Relaxed structures: amorphous B55Al45 oxide

A learned potential made each cell by melting and quenching, and DFT then relaxed it at 0 K.

A cell of the glass, with its volume free (Al18B22O60), relaxed in r2SCAN+rVV10:
100
Lattice="10.3517 0 0 0 10.3517 0 0 0 10.3517" pbc="T T T"
O 1.405 6.169 0.008
O 1.322 1.53 0.14
B 9.949 8.667 0.143
O 9.391 9.91 0.244
B 0.905 4.941 0.445
O 6.504 4.726 0.786
Al 4.056 7.965 0.847
O 3.356 2.556 0.851
O 9.625 7.553 0.856
O 2.348 8.205 0.892
O 5.252 9.247 0.917
O 8.964 2.096 0.987
Al 4.936 3.722 0.996
Al 5.429 0.77 1.132
O 7.274 7.927 1.074
B 6.615 9.075 1.176
B 8.383 7.15 1.279
O 7.077 10.317 1.533
Al 8.767 0.604 1.789
O 5.92 2.39 1.826
B 7.394 4.918 1.804
O 4.832 6.762 1.822
Al 1.452 6.905 1.808
O 1.064 4.918 1.867
O 8.287 5.945 1.865
B 3.021 1.946 2.085
O 3.79 0.743 2.211
O 4.099 4.524 2.384
B 4.003 5.923 2.417
B 7.027 2.711 2.663
O 7.405 4.015 2.83
O 2.315 2.566 3.004
O 2.789 6.273 2.959
Al 2.296 4.377 3.081
O 0.504 7.591 3.078
O 9.605 10.11 3.063
O 7.683 1.751 3.37
B 4.089 0.07 3.484
O 3.539 9.183 3.611
O 4.989 0.66 4.24
B 0.503 7.737 4.386
B 9.93 10.124 4.355
B 3.902 8.363 4.677
O 5.15 7.917 4.797
O 2.337 4.598 4.932
O 0.463 9.127 4.924
Al 7.942 1.846 5.132
O 9.425 0.693 5.254
O 0.498 6.786 5.331
O 3.612 2.534 5.381
O 6.396 2.994 5.486
O 6.002 5.335 5.632
O 2.898 8.065 5.631
O 2.836 0.349 5.739
B 2.505 1.638 5.683
Al 5.267 1.572 5.724
B 3.142 3.819 5.77
O 6.888 0.652 5.976
O 1.351 2.221 5.955
O 9.065 2.851 6.146
Al 5.825 6.961 6.066
Al 1.366 5.601 6.247
B 6.229 4.167 6.273
Al 1.762 9.472 6.365
B 9.384 4.131 6.561
Al 10.288 1.572 6.749
O 8.381 5.055 6.734
O 7.213 7.977 6.659
O 0.28 4.451 6.916
O 3.448 4.273 6.965
B 3.05 7.607 7.069
Al 6.989 9.743 7.104
O 4.488 7.242 7.279
O 0.58 10.327 7.295
O 4.871 1.636 7.523
O 2.165 6.553 7.512
O 6.009 4.003 7.638
B 8.313 7.974 7.567
O 2.584 8.73 7.839
O 8.533 9.307 7.941
B 8.523 5.61 8.01
O 8.961 6.942 8.07
Al 4.254 3.286 8.217
O 5.728 9.877 8.247
O 9.683 1.606 8.543
B 5.26 0.767 8.558
B 4.847 7.033 8.624
Al 9.997 10.176 8.771
O 2.802 2.495 8.859
O 6.069 6.583 8.857
O 8.155 4.957 9.098
Al 6.397 4.885 9.267
Al 1.986 7.564 9.289
O 0.449 8.602 9.411
O 3.884 7.297 9.55
O 4.753 4.174 9.672
O 5.243 1.246 9.826
O 0.362 4.028 10.031
B 2.437 2.168 10.074
Al 10.133 2.399 10.116
